Relaxed structures: Ti2Ni3Si4

In Ti2Ni3Si4, one Ti atom in 8 was replaced by Zr or Hf. All runs used one cell of 36 atoms, in which the atoms and the lattice relaxed.

Ti2Ni3Si4 (P21/c), relaxed in r2SCAN:
{"group": "P2_1/c", "cell": {"a": 7.133, "b": 6.654, "c": 5.029, "beta": 110.64}, "sites": [["Ni", "2a", 0, 0, 0], ["Ni", "4e", 0.4653, 0.2499, 0.4827], ["Si", "4e", 0.1263, 0.25, 0.8131], ["Si", "4e", 0.3559, 0.5243, 0.6779], ["Ti", "4e", 0.1974, 0.5992, 0.0986]]}

Ti2Ni3Si4 (P21/c), relaxed in PBEsol:
{"group": "P2_1/c", "cell": {"a": 7.108, "b": 6.652, "c": 5.018, "beta": 110.67}, "sites": [["Ni", "2a", 0, 0, 0], ["Ni", "4e", 0.4642, 0.2499, 0.4821], ["Si", "4e", 0.1243, 0.25, 0.8122], ["Si", "4e", 0.3568, 0.5255, 0.6783], ["Ti", "4e", 0.1983, 0.5984, 0.0991]]}

Ti2Ni3Si4 (P21/c), relaxed in HSE06:
{"group": "P2_1/c", "cell": {"a": 7.112, "b": 6.631, "c": 5.037, "beta": 110.7}, "sites": [["Ni", "2a", 0, 0, 0], ["Ni", "4e", 0.4635, 0.2495, 0.4819], ["Si", "4e", 0.1249, 0.25, 0.8123], ["Si", "4e", 0.3575, 0.5256, 0.6781], ["Ti", "4e", 0.1971, 0.5984, 0.0984]]}

Zr substituting for Ti in Ti2Ni3Si4 (P21/c), 1 in 8, relaxed in r2SCAN:
36
Lattice="2.5252 -6.6983 0.0222 5.0488 -0.0226 6.6833 -5.0492 -0.0216 6.6835" pbc="T T T"
Ni 0.007 -0.008 0.012
Si 1.283 -5.877 1.737
Ni 1.262 -3.598 1.67
Ti 0.002 -1.344 2.684
Si 2.521 -2.392 3.175
Ni 5.047 -6.705 3.364
Ni -2.522 -0.018 3.361
Si 0.001 -4.334 3.506
Ti 2.518 -5.395 4.029
Ni -1.253 -3.131 5.002
Ni 1.254 -3.138 5.001
Ni 3.769 -3.115 5.01
Si -1.263 -0.866 5.02
Si 1.252 -0.885 5.006
Si 3.798 -0.872 5.006
Ti 0.001 -5.401 6.038
Zr 5.049 -5.346 6.055
Si -2.476 -4.314 6.53
Si 2.477 -4.317 6.531
Ni -0.008 -0.033 6.693
Si -0.001 -2.414 6.846
Si 5.048 -2.404 6.857
Ti 2.524 -1.368 7.36
Ti -2.525 -1.344 7.352
Si -1.259 -5.876 8.381
Si 1.259 -5.88 8.379
Si 3.768 -5.902 8.419
Ni -1.259 -3.602 8.359
Ni 1.259 -3.606 8.361
Ni 3.787 -3.624 8.358
Ti -0.003 -1.36 9.369
Si 2.527 -2.417 9.863
Si 0.001 -4.319 10.169
Ti 2.532 -5.413 10.709
Ni 1.28 -3.129 11.697
Si 1.262 -0.875 11.703

Zr substituting for Ti in Ti2Ni3Si4 (P21/c), 1 in 8, relaxed in PBEsol:
36
Lattice="2.5192 -6.6713 0.0196 5.0369 -0.0199 6.6795 -5.0372 -0.0189 6.6798" pbc="T T T"
Ni 0.006 -0.008 0.012
Si 1.28 -5.864 1.731
Ni 1.259 -3.589 1.668
Ti 0.002 -1.344 2.688
Si 2.515 -2.387 3.165
Ni 5.035 -6.676 3.361
Ni -2.516 -0.016 3.358
Si 0.001 -4.309 3.51
Ti 2.513 -5.365 4.019
Ni -1.25 -3.11 4.998
Ni 1.251 -3.117 4.998
Ni 3.761 -3.095 5.008
Si 1.249 -0.867 5.002
Si 3.789 -0.854 5.002
Si -1.26 -0.848 5.017
Ti 0.002 -5.373 6.037
Zr 5.037 -5.32 6.053
Si -2.472 -4.291 6.517
Si 2.474 -4.295 6.519
Ni -0.007 -0.031 6.689
Si -0.001 -2.406 6.85
Si 5.036 -2.396 6.86
Ti -2.519 -1.338 7.343
Ti 2.518 -1.364 7.35
Si -1.257 -5.862 8.374
Si 1.257 -5.865 8.372
Si 3.76 -5.887 8.41
Ni -1.257 -3.592 8.353
Ni 1.256 -3.596 8.354
Ni 3.778 -3.613 8.351
Ti -0.003 -1.356 9.368
Si 2.521 -2.409 9.849
Si 0.001 -4.291 10.172
Ti 2.525 -5.38 10.696
Ni 1.276 -3.106 11.691
Si 1.259 -0.853 11.696

Zr substituting for Ti in Ti2Ni3Si4 (P21/c), 1 in 8, relaxed in HSE06:
36
Lattice="2.5308 -6.6759 0.0223 5.0567 -0.024 6.6613 -5.057 -0.0204 6.6616" pbc="T T T"
Ni 0.005 -0.008 0.012
Si 1.287 -5.865 1.732
Ni 1.264 -3.596 1.664
Ti 0.002 -1.336 2.681
Si 2.525 -2.395 3.156
Ni -2.526 -0.018 3.35
Ni 5.057 -6.684 3.354
Si 0.003 -4.31 3.503
Ti 2.523 -5.38 4.01
Ni -1.254 -3.109 4.983
Ni 1.258 -3.117 4.986
Ni 3.777 -3.095 4.992
Si -1.264 -0.854 5.003
Si 1.255 -0.875 4.989
Si 3.802 -0.862 4.99
Ti 0.003 -5.386 6.024
Zr 5.059 -5.33 6.037
Si -2.477 -4.288 6.5
Si 2.485 -4.294 6.502
Ni -0.006 -0.032 6.67
Si -0.002 -2.415 6.832
Si 5.055 -2.406 6.845
Ti 2.527 -1.366 7.334
Ti -2.528 -1.334 7.323
Ni -1.261 -3.601 8.332
Ni 1.263 -3.606 8.329
Ni 3.793 -3.624 8.334
Si -1.26 -5.865 8.354
Si 1.264 -5.869 8.352
Si 3.776 -5.892 8.391
Ti -0.003 -1.351 9.344
Si 2.528 -2.42 9.824
Si 0.005 -4.292 10.141
Ti 2.538 -5.4 10.669
Ni 1.281 -3.107 11.662
Si 1.264 -0.862 11.666

Hf substituting for Ti in Ti2Ni3Si4 (P21/c), 1 in 8, relaxed in r2SCAN:
36
Lattice="2.523 -6.6917 0.018 5.0447 -0.0183 6.6777 -5.0449 -0.0174 6.6779" pbc="T T T"
Ni 0.002 -0.002 0.007
Si 1.278 -5.868 1.725
Ni 1.26 -3.593 1.664
Ti 0.002 -1.34 2.681
Si 2.519 -2.388 3.173
Ni 5.043 -6.694 3.36
Ni -2.52 -0.015 3.355
Si 0.001 -4.326 3.503
Ti 2.518 -5.386 4.022
Ni -1.253 -3.125 4.998
Ni 1.255 -3.131 4.998
Ni 3.77 -3.116 5.01
Si -1.261 -0.861 5.014
Si 1.253 -0.877 5.003
Si 3.791 -0.868 5.003
Ti 0.001 -5.393 6.03
Hf 5.045 -5.339 6.043
Si -2.479 -4.309 6.522
Si 2.481 -4.312 6.524
Ni -0.002 -0.023 6.684
Si -0.001 -2.405 6.841
Si 5.044 -2.396 6.85
Ti -2.523 -1.337 7.345
Ti 2.522 -1.358 7.35
Ni 3.785 -3.615 8.347
Si -1.26 -5.867 8.369
Si 1.26 -5.869 8.368
Si 3.769 -5.889 8.402
Ni -1.26 -3.595 8.351
Ni 1.259 -3.598 8.354
Ti -0.003 -1.352 9.361
Si 2.525 -2.409 9.854
Si 0 -4.313 10.162
Ti 2.528 -5.403 10.698
Ni 1.274 -3.128 11.69
Si 1.261 -0.87 11.692

Hf substituting for Ti in Ti2Ni3Si4 (P21/c), 1 in 8, relaxed in PBEsol:
36
Lattice="2.5174 -6.6657 0.0158 5.0335 -0.0161 6.675 -5.0336 -0.0152 6.6751" pbc="T T T"
Ni 0.002 -0.002 0.007
Si 1.276 -5.857 1.722
Ni 1.258 -3.585 1.662
Ti 0.002 -1.341 2.685
Si 2.514 -2.385 3.163
Ni 5.032 -6.666 3.357
Ni -2.514 -0.013 3.354
Si 0.001 -4.302 3.507
Ti 2.514 -5.357 4.013
Ni -1.25 -3.104 4.994
Ni 1.252 -3.111 4.995
Ni 3.762 -3.097 5.009
Si 1.25 -0.861 4.999
Si 3.784 -0.851 4.999
Si -1.258 -0.843 5.013
Ti 0.002 -5.366 6.03
Hf 5.034 -5.314 6.043
Si -2.473 -4.285 6.51
Si 2.475 -4.289 6.513
Ni -0.002 -0.022 6.681
Si -0.001 -2.399 6.844
Si 5.033 -2.387 6.855
Ti 2.517 -1.354 7.341
Ti -2.517 -1.333 7.337
Ni -1.257 -3.585 8.346
Ni 1.256 -3.589 8.349
Ni 3.776 -3.604 8.342
Si -1.257 -5.854 8.363
Si 1.257 -5.857 8.362
Si 3.761 -5.875 8.396
Ti -0.003 -1.35 9.362
Si 2.518 -2.402 9.841
Si 0.001 -4.285 10.165
Ti 2.521 -5.371 10.687
Ni 1.271 -3.105 11.685
Si 1.258 -0.849 11.688

Hf substituting for Ti in Ti2Ni3Si4 (P21/c), 1 in 8, relaxed in HSE06:
36
Lattice="2.5298 -6.6707 0.0184 5.0549 -0.02 6.6575 -5.055 -0.0166 6.6576" pbc="T T T"
Ni 0 -0.001 0.007
Si 1.284 -5.859 1.725
Ni 1.263 -3.592 1.658
Ti 0.003 -1.334 2.678
Si 2.525 -2.393 3.154
Ni -2.525 -0.015 3.346
Ni 5.055 -6.675 3.351
Si 0.004 -4.304 3.5
Ti 2.524 -5.372 4.005
Ni -1.254 -3.103 4.978
Ni 1.259 -3.112 4.982
Ni 3.779 -3.097 4.994
Si 1.256 -0.87 4.987
Si 3.799 -0.86 4.987
Si -1.263 -0.85 5
Ti 0.003 -5.382 6.018
Hf 5.057 -5.323 6.028
Si -2.477 -4.283 6.493
Si 2.485 -4.288 6.498
Ni -0.001 -0.023 6.663
Si -0.002 -2.408 6.826
Si 5.053 -2.396 6.84
Ti 2.527 -1.357 7.327
Ti -2.527 -1.326 7.318
Si -1.261 -5.856 8.345
Si 1.264 -5.86 8.343
Ni -1.262 -3.594 8.325
Ni 1.263 -3.599 8.325
Ni 3.793 -3.616 8.326
Si 3.777 -5.882 8.38
Ti -0.004 -1.345 9.34
Si 2.527 -2.412 9.817
Si 0.004 -4.286 10.134
Ti 2.536 -5.391 10.661
Ni 1.277 -3.105 11.658
Si 1.263 -0.857 11.658
